Relaxed surfaces of ZnMnRh2Sb (P3m1)

Miller indices refer to the conventional cell with roughly a = 4.3 Å, c = 10.5 Å. A slab's termination, or an adsorbate's site, needn't be the most stable one. Unless it was free, the lattice is the bulk crystal's, which may come from another functional.

A (0001) slab (2 Mn, 4 Rh, 2 Sb and 2 Zn atoms, net moment 8.7 μB), relaxed in RPBE with the first 4 atoms held:
10
Lattice="4.3253 0 0 -2.1627 3.7458 0 0 0 23.3272" pbc="T T F"
Rh 0 2.497 9.94
Zn 0 0 10.938
Rh 2.163 1.249 11.659
Mn 0 2.497 12.568
Sb 0 2.497 7.242
Rh 0 0 8.167
Zn 2.163 1.249 9.07
Sb 2.163 1.249 14.319
Rh 0 2.497 15.208
Mn 0 0 15.963

A (0001) slab with O added as an adsorbate (6 Mn, 1 O, 12 Rh, 6 Sb and 6 Zn atoms, net moment 24.7 μB), relaxed in RPBE with the first 21 atoms held:
31
Lattice="0 7.4917 0 -6.488 3.7458 0 0 0 23.3272" pbc="T T F"
Sb -4.325 2.497 5.992
Sb 0 2.497 5.992
Sb -2.163 6.243 5.992
Rh 0 0 6.917
Rh -2.163 3.746 6.917
Rh -4.325 7.492 6.917
Zn -2.163 1.249 7.82
Zn -4.325 4.994 7.82
Zn 0 4.994 7.82
Rh -4.325 2.497 8.69
Rh 0 2.497 8.69
Rh -2.163 6.243 8.69
Zn 0 0 9.688
Zn -2.163 3.746 9.688
Zn -4.325 7.492 9.688
Rh -2.163 1.249 10.409
Rh -4.325 4.994 10.409
Rh 0 4.994 10.409
Mn -4.325 2.497 11.318
Mn 0 2.497 11.318
Mn -2.163 6.243 11.318
Sb -4.334 4.977 13.049
Sb -2.182 8.741 13.049
Sb -6.443 8.766 13.075
Rh -0.016 2.501 13.929
Rh -2.168 6.227 13.929
Rh -4.324 2.498 14.093
Mn -2.101 3.782 14.757
Mn -4.332 7.456 14.761
Mn -0.034 7.504 14.761
O -3.249 3.118 15.833

A (0001) slab with CO added as an adsorbate (1 C, 6 Mn, 1 O, 12 Rh, 6 Sb and 6 Zn atoms, net moment 25.4 μB), relaxed in RPBE with the first 21 atoms held:
32
Lattice="0 7.4917 0 -6.488 3.7458 0 0 0 23.3272" pbc="T T F"
Sb -4.325 2.497 5.992
Sb 0 2.497 5.992
Sb -2.163 6.243 5.992
Rh 0 0 6.917
Rh -2.163 3.746 6.917
Rh -4.325 7.492 6.917
Zn -2.163 1.249 7.82
Zn -4.325 4.994 7.82
Zn 0 4.994 7.82
Rh -4.325 2.497 8.69
Rh 0 2.497 8.69
Rh -2.163 6.243 8.69
Zn 0 0 9.688
Zn -2.163 3.746 9.688
Zn -4.325 7.492 9.688
Rh -2.163 1.249 10.409
Rh -4.325 4.994 10.409
Rh 0 4.994 10.409
Mn -4.325 2.497 11.318
Mn 0 2.497 11.318
Mn -2.163 6.243 11.318
Sb -4.326 4.943 13.063
Sb -6.445 8.765 13.064
Sb -2.207 8.765 13.063
Rh -0.001 2.497 13.894
Rh -2.164 6.243 13.894
Rh -4.326 9.987 14.299
Mn -2.09 3.787 14.71
Mn -4.327 7.407 14.709
Mn -0.074 7.533 14.71
C -4.329 9.984 16.173
O -4.332 9.985 17.346

A (0001) slab (6 Mn, 12 Rh, 6 Sb and 6 Zn atoms, net moment 25.8 μB), relaxed in RPBE with the first 21 atoms held:
30
Lattice="0 7.4917 0 -6.488 3.7458 0 0 0 23.3272" pbc="T T F"
Sb -4.325 2.497 5.992
Sb 0 2.497 5.992
Sb -2.163 6.243 5.992
Rh 0 0 6.917
Rh -2.163 3.746 6.917
Rh -4.325 7.492 6.917
Zn -2.163 1.249 7.82
Zn -4.325 4.994 7.82
Zn 0 4.994 7.82
Rh -4.325 2.497 8.69
Rh 0 2.497 8.69
Rh -2.163 6.243 8.69
Zn 0 0 9.688
Zn -2.163 3.746 9.688
Zn -4.325 7.492 9.688
Rh -2.163 1.249 10.409
Rh -4.325 4.994 10.409
Rh 0 4.994 10.409
Mn -4.325 2.497 11.318
Mn 0 2.497 11.318
Mn -2.163 6.243 11.318
Sb -2.161 1.25 13.067
Sb -4.327 4.996 13.067
Sb 0 4.992 13.067
Rh -4.325 2.497 13.954
Rh 0 2.497 13.961
Rh -2.163 6.243 13.954
Mn -2.165 3.747 14.714
Mn -4.323 7.493 14.714
Mn 0 7.489 14.714
